Relaxed structures: P41212 Ti5Si4(001) on Fm-3m TiN(100)

1 cell of Ti5Si4(001) on 5 of TiN(100), with [010] along [01-3]; the film is strained by +0.2% and +0.2% in the plane and +0.0% along its normal. The learned potential PET-MAD placed the film on the substrate, for up to three pairs of terminations. DFT then relaxed up to 6 Å on each side of the interface, with the rest of the substrate held and the rest of the film rigid, and the same atoms of each slab alone.

The strained slab of P41212 Ti5Si4(001) alone (16 Si and 20 Ti atoms), relaxed in r2SCAN+rVV10:
36
Lattice="2.9929 5.9858 0 -5.9858 2.9929 0 0 0 25.6" pbc="T T F"
Ti -4.551 4.476 7.097
Si -0.988 2.157 7.53
Ti -0.603 7.48 7.698
Si -3.051 6.491 7.842
Ti -2.052 4.267 8.418
Ti 2.441 5.832 8.531
Si 0.045 5.533 9.144
Si -4.168 3.295 9.276
Ti 0.941 2.856 9.499
Ti -2.005 1.894 10
Ti -1.891 6.946 10.436
Si -1.044 4.204 10.778
Si 0.172 0.616 10.957
Ti 1.046 5.471 11.499
Ti -3.398 3.957 11.59
Si -3.774 6.327 12.102
Si -0.136 7.531 12.282
Ti -0.459 2.447 12.665
Ti -1.432 5.364 13.057
Ti -2.411 8.298 13.445
Si 0.899 4.42 13.808
Si -2.744 3.197 14.003
Ti -3.846 5.321 14.526
Ti 0.629 6.774 14.576
Si -0.002 1.155 15.175
Si -1.815 6.542 15.309
Ti -0.843 3.849 15.634
Ti 2.019 4.805 16.073
Ti -4.035 2.795 16.589
Si 1.122 2.416 16.866
Si -0.138 6.173 16.933
Ti -1.004 1.268 17.582
Ti -2.548 5.819 17.649
Si -1.976 3.47 18.099
Ti 0.458 4.266 18.392
Si -3.061 8.114 18.489

The interface (30 N, 16 Si and 50 Ti atoms), relaxed in r2SCAN+rVV10:
96
Lattice="2.9929 5.9858 0 -5.9858 2.9929 0 0 0 38.4" pbc="T T F"
N -5.984 2.993 7.418
N -2.991 2.993 7.418
N 0.001 2.993 7.418
N -2.991 5.985 7.418
N 0.001 5.985 7.418
Ti -1.496 1.494 7.6
Ti -4.489 4.487 7.6
Ti -1.496 4.487 7.6
Ti 1.497 4.487 7.6
Ti -1.496 7.48 7.6
N -1.497 1.495 9.581
Ti -2.995 2.991 9.601
Ti -0.002 2.991 9.601
N -4.49 4.488 9.581
N -1.497 4.488 9.581
N 1.496 4.488 9.581
Ti -2.995 5.984 9.601
Ti -0.002 5.984 9.601
Ti 2.991 5.984 9.601
N -1.497 7.481 9.581
Ti -1.499 1.496 11.681
N -2.993 2.992 11.711
N 0 2.992 11.711
Ti -4.492 4.489 11.681
Ti -1.499 4.489 11.681
Ti 1.494 4.489 11.681
N -2.993 5.984 11.711
N 0 5.985 11.711
N 2.992 5.984 11.711
Ti -1.499 7.482 11.681
N -1.502 1.493 13.801
Ti -5.968 2.984 13.82
Ti -2.996 3.002 13.806
Ti -0.009 2.989 13.823
N -4.485 4.489 13.786
N -1.497 4.491 13.813
N 1.495 4.491 13.789
Ti -2.993 5.972 13.811
Ti -0.009 6 13.813
N -1.492 7.478 13.813
N 0 0.003 15.865
N -0.005 2.992 15.893
Ti -4.473 4.49 15.883
Ti 1.491 4.483 15.873
Ti -1.499 1.496 15.953
N -2.985 2.986 15.963
Ti -1.51 4.495 15.983
N -2.982 5.986 15.957
N -0.004 5.987 15.952
Ti -1.483 7.477 15.955
Ti -5.858 2.948 17.856
Ti 0.03 2.984 17.894
N 1.477 4.493 17.922
N -1.418 1.48 18.03
N -4.514 4.481 18.067
N -1.464 4.479 18.078
Ti -3.018 5.907 18.074
Ti -0.021 6.114 18.079
Ti -3.013 2.984 18.186
N -1.521 7.469 18.151
Si 1.623 4.879 19.669
Ti -0.604 1.376 20.001
Ti -1.331 4.352 20.083
Ti -2.042 7.349 20.414
Si -2.707 2.314 20.866
Si 0.778 3.322 21.15
Ti -3.965 4.281 21.567
Ti 0.474 5.864 21.65
Si -0.083 0.156 22.303
Si -1.901 5.556 22.3
Ti -1.037 2.845 22.842
Ti -0.917 7.867 23.154
Ti -3.848 6.892 23.558
Si -2.989 4.204 23.943
Si 1.239 6.54 24.078
Ti -5.352 3.909 24.682
Ti -0.892 5.445 24.657
Si 0.262 3.293 25.258
Si -2.101 7.486 25.429
Ti -2.404 2.412 25.807
Ti -3.377 5.335 26.189
Ti 1.624 5.263 26.591
Si -1.033 4.395 26.958
Si -4.706 3.165 27.116
Ti 0.182 2.303 27.687
Ti -1.331 6.734 27.749
Si -1.953 1.122 28.326
Si -3.757 6.5 28.471
Ti -2.811 3.807 28.711
Ti 0.112 4.793 29.264
Ti -2.953 8.785 29.531
Si -0.926 2.473 30.071
Si -2.11 5.982 30.156
Ti -4.561 5.751 30.74
Ti -0.039 7.216 30.663
Si -3.947 3.439 31.044

The strained slab of P41212 Ti5Si4(001) alone (16 Si and 20 Ti atoms), relaxed in r2SCAN+rVV10:
36
Lattice="2.9929 5.9858 0 -5.9858 2.9929 0 0 0 25.6" pbc="T T F"
Si 1.072 5.021 6.954
Ti -0.508 1.281 7.702
Ti -1.338 4.205 7.656
Si -2.792 2.208 8.332
Ti -2.66 7.435 8.399
Si 0.892 3.366 8.637
Ti -3.996 4.233 9.219
Ti 0.485 5.827 9.335
Si -1.896 5.472 9.849
Si -0.125 0.255 10.022
Ti -0.989 2.849 10.368
Ti -0.963 7.838 10.733
Ti -3.861 6.88 11.162
Si -2.983 4.161 11.547
Si 1.22 6.564 11.731
Ti -5.343 3.92 12.331
Ti -0.898 5.43 12.254
Si 0.267 3.293 12.874
Si -2.096 7.486 13.045
Ti -2.399 2.413 13.423
Ti -3.372 5.335 13.806
Ti 1.629 5.264 14.207
Si -1.028 4.396 14.574
Si -4.7 3.166 14.732
Ti 0.187 2.304 15.303
Ti -1.326 6.735 15.365
Si -1.948 1.123 15.943
Si -3.752 6.501 16.087
Ti -2.806 3.808 16.327
Ti 0.117 4.793 16.881
Ti -2.947 8.786 17.147
Si -0.921 2.474 17.688
Si -2.105 5.982 17.772
Ti -0.034 7.217 18.279
Ti -4.556 5.751 18.357
Si -3.942 3.44 18.66

The interface (30 N, 16 Si and 50 Ti atoms), relaxed in r2SCAN+rVV10:
96
Lattice="2.9929 5.9858 0 -5.9858 2.9929 0 0 0 38.4" pbc="T T F"
N -5.984 2.993 7.282
N -2.991 2.993 7.282
N 0.001 2.993 7.282
N -2.991 5.985 7.282
N 0.001 5.985 7.282
Ti -1.496 1.494 7.464
Ti -4.489 4.487 7.464
Ti -1.496 4.487 7.464
Ti 1.497 4.487 7.464
Ti -1.496 7.48 7.464
N -1.497 1.495 9.445
N -4.49 4.488 9.445
N -1.497 4.488 9.445
N 1.496 4.488 9.445
N -1.497 7.481 9.445
Ti -2.995 2.991 9.465
Ti -0.002 2.991 9.465
Ti -2.995 5.984 9.465
Ti -0.002 5.984 9.465
Ti 2.991 5.984 9.465
Ti -1.499 1.496 11.545
Ti -4.492 4.489 11.545
Ti -1.499 4.489 11.545
Ti 1.494 4.489 11.545
Ti -1.499 7.482 11.545
N -2.993 2.992 11.575
N 0 2.992 11.575
N -2.993 5.984 11.575
N 0 5.985 11.575
N 2.992 5.984 11.575
N 1.497 4.491 13.649
N -1.501 1.494 13.659
Ti -2.996 2.994 13.678
Ti 0.007 2.995 13.676
N -4.493 4.487 13.674
N -1.499 4.488 13.667
Ti -2.99 5.983 13.679
Ti -0.011 5.993 13.665
N -1.497 7.485 13.67
Ti -2.996 8.97 13.673
Ti -1.496 1.483 15.766
N -5.978 2.991 15.815
N -3.001 2.999 15.8
N -0.001 2.999 15.771
Ti -4.5 4.493 15.83
Ti -1.513 4.492 15.822
Ti 1.509 4.499 15.75
N -2.996 5.985 15.805
N -0.01 5.983 15.803
Ti -1.493 7.473 15.789
N -1.503 1.502 17.761
Ti 0.029 3.029 17.78
N 1.486 4.503 17.844
Ti -3.089 2.967 17.864
N -1.511 4.465 17.909
Ti 0.044 5.959 17.92
Ti -2.976 6.054 17.917
Ti -3.002 8.897 17.908
N -4.539 4.499 17.954
N -1.464 7.479 17.962
Si -1.393 1.481 19.646
Ti -1.666 4.345 19.905
Ti -4.887 4.808 20.019
Ti -0.754 7.052 20.499
Si -3.194 6.516 20.552
Si 0.428 4.543 21.245
Si -3.469 3.369 21.405
Ti 2.808 5.705 21.818
Ti -1.143 2.516 22.113
Ti -2.076 5.36 22.667
Si -4.85 4.638 22.895
Si 0.465 6.363 22.95
Ti -3.607 2.502 23.704
Ti 0.862 4.004 23.765
Si -2.747 7.324 24.252
Si -1.533 3.634 24.446
Ti -0.675 0.993 24.752
Ti -3.726 4.969 25.207
Ti -0.793 5.947 25.595
Si -4.668 2.64 25.973
Si 0.091 3.286 26.151
Ti -2.316 2.918 26.745
Ti -3.77 7.38 26.654
Si 1.055 6.541 27.294
Si -2.559 5.353 27.47
Ti -5.236 4.412 27.817
Ti -1.278 7.494 28.247
Ti -0.289 4.58 28.707
Si 2.312 5.404 28.968
Si -2.966 3.671 29.104
Ti -1.771 1.573 29.72
Ti -3.226 6.107 29.818
Si 0.401 2.61 30.368
Ti -4.912 3.049 30.572
Si -0.873 6.528 30.685
Ti 1.139 5.011 31.145

The strained slab of P41212 Ti5Si4(001) alone (16 Si and 20 Ti atoms), relaxed in r2SCAN+rVV10:
36
Lattice="2.9929 5.9858 0 -5.9858 2.9929 0 0 0 25.6" pbc="T T F"
Si -0.828 1.5 7.028
Ti -1.625 3.981 7.176
Si -2.447 6.407 7.479
Ti -4.702 5.49 7.918
Ti -0.096 6.981 7.983
Si -3.532 3.346 8.636
Si 0.243 4.599 8.73
Ti -3.177 8.485 8.969
Ti -1.15 2.44 9.502
Ti -2.081 5.267 9.98
Si -4.83 4.453 10.266
Si 0.569 6.233 10.411
Ti -3.558 2.355 11.006
Ti 0.907 3.813 11.067
Si -2.711 7.193 11.579
Si -1.501 3.533 11.79
Ti -0.606 0.871 12.135
Ti -3.676 4.837 12.55
Ti -0.743 5.815 12.938
Si -4.618 2.508 13.315
Si 0.141 3.154 13.494
Ti -3.72 7.248 13.996
Ti -2.266 2.786 14.087
Si 1.105 6.409 14.637
Si -2.509 5.222 14.813
Ti -5.186 4.28 15.16
Ti -1.228 7.362 15.59
Ti -0.239 4.448 16.05
Si 2.363 5.272 16.311
Si -2.916 3.54 16.447
Ti -1.721 1.442 17.062
Ti -3.176 5.975 17.161
Si 0.451 2.478 17.71
Ti -4.862 2.917 17.915
Si -0.823 6.396 18.027
Ti 1.189 4.879 18.488
